Relaxed crystal structures

RbCrBr3 (C2/c), relaxed in r2SCAN+rVV10:
{"group": "C2/c", "cell": {"a": 12.724, "b": 7.328, "c": 12.929, "beta": 93.72}, "sites": [["Rb", "8f", 0.1645, 0.4823, 0.3714], ["Cr", "4a", 0, 0, 0], ["Cr", "4e", 0, 0.9681, 0.25], ["Br", "8f", 0.0804, 0.2181, 0.1399], ["Br", "8f", 0.0858, 0.2733, 0.643], ["Br", "8f", 0.1689, 0.0131, 0.9071]]}

RbCrBr3 (P21/c), relaxed in r2SCAN+rVV10:
{"group": "P2_1/c", "cell": {"a": 4.235, "b": 15.093, "c": 9.322, "beta": 94.36}, "sites": [["Rb", "4e", 0.7733, 0.1714, 0.5629], ["Cr", "4e", 0.2354, 0.0503, 0.1588], ["Br", "4e", 0.2667, 0.2018, 0.2703], ["Br", "4e", 0.702, 0.995, 0.3231], ["Br", "4e", 0.8016, 0.1008, 0.9665]]}

RbCrI3 (P21/c), relaxed in r2SCAN+rVV10:
{"group": "P2_1/c", "cell": {"a": 4.498, "b": 16.189, "c": 10.123, "beta": 94.49}, "sites": [["Rb", "4e", 0.7703, 0.1714, 0.5616], ["Cr", "4e", 0.2341, 0.0496, 0.1596], ["I", "4e", 0.2659, 0.2038, 0.2713], ["I", "4e", 0.707, 0.994, 0.3262], ["I", "4e", 0.7961, 0.1014, 0.9685]]}

CsRbCr2Br6 (P21), relaxed in r2SCAN+rVV10:
{"group": "P2_1", "cell": {"a": 4.255, "b": 15.458, "c": 9.448, "beta": 94.21}, "sites": [["Rb", "2a", 0.7767, 0.1714, 0.3156], ["Cs", "2a", 0.2294, 0.8302, 0.1898], ["Cr", "2a", 0.2364, 0.0532, 0.9155], ["Cr", "2a", 0.7714, 0.954, 0.6018], ["Br", "2a", 0.2644, 0.1999, 0.03], ["Br", "2a", 0.7349, 0.8043, 0.4985], ["Br", "2a", 0.7063, 1.0018, 0.0754], ["Br", "2a", 0.3116, 0.0086, 0.4373], ["Br", "2a", 0.812, 0.1024, 0.7219], ["Br", "2a", 0.2055, 0.9058, 0.7909]]}

RbCrI3 (Pnma), relaxed in r2SCAN+rVV10:
{"group": "Pnma", "cell": {"a": 10.003, "b": 4.161, "c": 17.269}, "sites": [["Rb", "4c", 0.5944, 0.75, 0.1739], ["Cr", "4c", 0.1665, 0.25, 0.0647], ["I", "4c", 0.3091, 0.25, 0.2118], ["I", "4c", 0.3242, 0.75, 0.0028], ["I", "4c", 0.993, 0.75, 0.106]]}

CsRbCr2Br6 (Pc), relaxed in r2SCAN+rVV10:
{"group": "Pc", "cell": {"a": 4.254, "b": 15.446, "c": 9.457, "beta": 94.2}, "sites": [["Rb", "2a", 0.774, 0.9233, 0.563], ["Cs", "2a", 0.2254, 0.5813, 0.437], ["Cr", "2a", 0.2353, 0.8065, 0.1617], ["Cr", "2a", 0.7703, 0.7082, 0.8479], ["Br", "2a", 0.2669, 0.9545, 0.2716], ["Br", "2a", 0.7364, 0.5601, 0.7399], ["Br", "2a", 0.7015, 0.7546, 0.3236], ["Br", "2a", 0.3061, 0.762, 0.6855], ["Br", "2a", 0.805, 0.8552, 0.9714], ["Br", "2a", 0.1996, 0.6582, 0.0389]]}

CsRbCr2Cl6 (P21), relaxed in r2SCAN+rVV10:
{"group": "P2_1", "cell": {"a": 4.077, "b": 14.768, "c": 8.953, "beta": 94.26}, "sites": [["Rb", "2a", 0.7805, 0.1717, 0.316], ["Cs", "2a", 0.2261, 0.8302, 0.1902], ["Cr", "2a", 0.2367, 0.0532, 0.9152], ["Cr", "2a", 0.7726, 0.9545, 0.6029], ["Cl", "2a", 0.2653, 0.1968, 0.0284], ["Cl", "2a", 0.7332, 0.8074, 0.5027], ["Cl", "2a", 0.7, 0.0027, 0.0714], ["Cl", "2a", 0.3214, 0.0085, 0.4414], ["Cl", "2a", 0.8207, 0.1008, 0.7216], ["Cl", "2a", 0.2002, 0.908, 0.7913]]}

CsRbCr2Cl6 (P21), relaxed in r2SCAN:
{"group": "P2_1", "cell": {"a": 4.156, "b": 14.911, "c": 9.097, "beta": 94.93}, "sites": [["Rb", "2a", 0.7829, 0.1715, 0.312], ["Cs", "2a", 0.2256, 0.8306, 0.1931], ["Cr", "2a", 0.2365, 0.0524, 0.914], ["Cr", "2a", 0.7747, 0.9551, 0.6044], ["Cl", "2a", 0.2645, 0.1951, 0.0249], ["Cl", "2a", 0.7351, 0.8091, 0.5057], ["Cl", "2a", 0.6938, 0.0019, 0.0682], ["Cl", "2a", 0.3327, 0.0093, 0.4438], ["Cl", "2a", 0.8265, 0.0996, 0.7227], ["Cl", "2a", 0.1975, 0.9092, 0.7903]]}

CsRbCr2Cl6 (Cc), relaxed in r2SCAN+rVV10:
{"group": "Cc", "cell": {"a": 12.345, "b": 7.04, "c": 12.176, "beta": 89.01}, "sites": [["Rb", "4a", 0.1665, 0.4885, 0.373], ["Cs", "4a", 0.8298, 0.5147, 0.6246], ["Cr", "4a", -0.0027, -0.0026, -0.0018], ["Cr", "4a", -0.0022, 0.9677, 0.2483], ["Cl", "4a", 0.0734, 0.2124, 0.1306], ["Cl", "4a", 0.9214, 0.7844, 0.8646], ["Cl", "4a", 0.0812, 0.2713, 0.6375], ["Cl", "4a", 0.9155, 0.733, 0.3624], ["Cl", "4a", 0.1619, 0.008, 0.8928], ["Cl", "4a", 0.8318, 0.9859, 0.1018]]}

CsRbCr2Cl6 (P4/mmm), relaxed in r2SCAN+rVV10:
{"group": "P4/mmm", "cell": {"a": 7.03, "c": 4.969}, "sites": [["Cs", "1a", 0, 0, 0], ["Rb", "1c", 0.5, 0.5, 0], ["Cr", "2e", 0, 0.5, 0.5], ["Cl", "2f", 0, 0.5, 0], ["Cl", "4k", 0.2538, 0.2538, 0.5]]}

CsRbCr2Br6 (Cc), relaxed in r2SCAN+rVV10:
{"group": "Cc", "cell": {"a": 12.958, "b": 7.409, "c": 12.796, "beta": 90.11}, "sites": [["Rb", "4a", 0.1645, 0.489, 0.3722], ["Cs", "4a", 0.8292, 0.5145, 0.624], ["Cr", "4a", 0.996, 0.9976, 0.9977], ["Cr", "4a", 0.9963, 0.9708, 0.2478], ["Br", "4a", 0.074, 0.2184, 0.1311], ["Br", "4a", 0.9184, 0.7781, 0.8635], ["Br", "4a", 0.081, 0.2719, 0.6373], ["Br", "4a", 0.9125, 0.7323, 0.3614], ["Br", "4a", 0.1626, 0.0077, 0.8933], ["Br", "4a", 0.8285, 0.9865, 0.1004]]}

CsRbCr2Br6 (P4/mmm), relaxed in r2SCAN+rVV10:
{"group": "P4/mmm", "cell": {"a": 7.438, "c": 5.255}, "sites": [["Cs", "1a", 0, 0, 0], ["Rb", "1c", 0.5, 0.5, 0], ["Cr", "2e", 0, 0.5, 0.5], ["Br", "2f", 0, 0.5, 0], ["Br", "4k", 0.2532, 0.2532, 0.5]]}
